Cs2HgTe2 (Ibam)

Cs2HgTe2 was derived from Cs2CdS2 (Ibam; itself a constructed crystal) by replacing S by Te, then replacing Cd by Hg.

How was it computed?
We optimised the atoms and lattice with plane-wave HSE06 in VASP, keeping the symmetry. We then ran G0W0@r2SCAN (VASP) on the result. For comparison we relaxed it with r2SCAN (VASP) and the machine-learned potential MACE-MPA-0+D3(BJ).

Computing times, on virtual CPUs of a shared Intel Xeon server
Method | k-points | One run
HSE06 (VASP) | 2×2×2 | not given
r2SCAN (VASP) | 5×5×5 | not given
LAK (VASP) | 5×5×5 | not given
TASK (GPAW) | 5×5×5 | 10 min on 6 CPUs
G0W0@r2SCAN (VASP) | 2×2×2 | not given
MACE-MPA-0+D3(BJ) | n/a | under 1 s on 1 CPU
One run is the wall time to compute the 10-atom cell from scratch, at fixed geometry with those k-points, plus any analysis of its bands, orbitals and charges, which differs between methods. Semilocal runs correct the energies, forces and stresses of HSE06 (VASP) for a coarse k-mesh, and a single run's time leaves them out.

The G0W0@r2SCAN gap is rough, as its basis and k-mesh aren't fully converged. Spin-orbit coupling is left out of the properties listed below, though the crystal holds Hg and Te. The HSE06 k-mesh is coarse, which can put its gap about 0.05 eV off.

What does the calculation predict?
Property | HSE06 | G0W0@r2SCAN | r2SCAN | MACE-MPA-0+D3(BJ)
Band gap (eV) | 2.23 | 2.70 | 1.79 | n/a
Formation energy (eV/atom) | −0.917 | n/a | −0.961 | −0.771
Volume per atom (Å³) | 47.04 | n/a | 46.96 | 45.38
Bulk modulus (GPa) | n/a | n/a | n/a | 17

In HSE06 the gap is direct; the valence edge is mainly Te p; the conduction edge is mainly Te s, Hg s and Te p.

What is known of its stability?
At 0 K, MACE-MPA-0+D3(BJ) finds no imaginary vibration at the zone centre.

Where are the atoms?
The crystal is orthorhombic, Ibam (No. 72), with a = 7.965 Å, b = 15.481 Å, c = 7.630 Å. Its sites are Te 8j (0.313, 0.3972, 0); Hg 4a (0, 0, 1/4); Cs 8j (0.316, 0.1415, 0).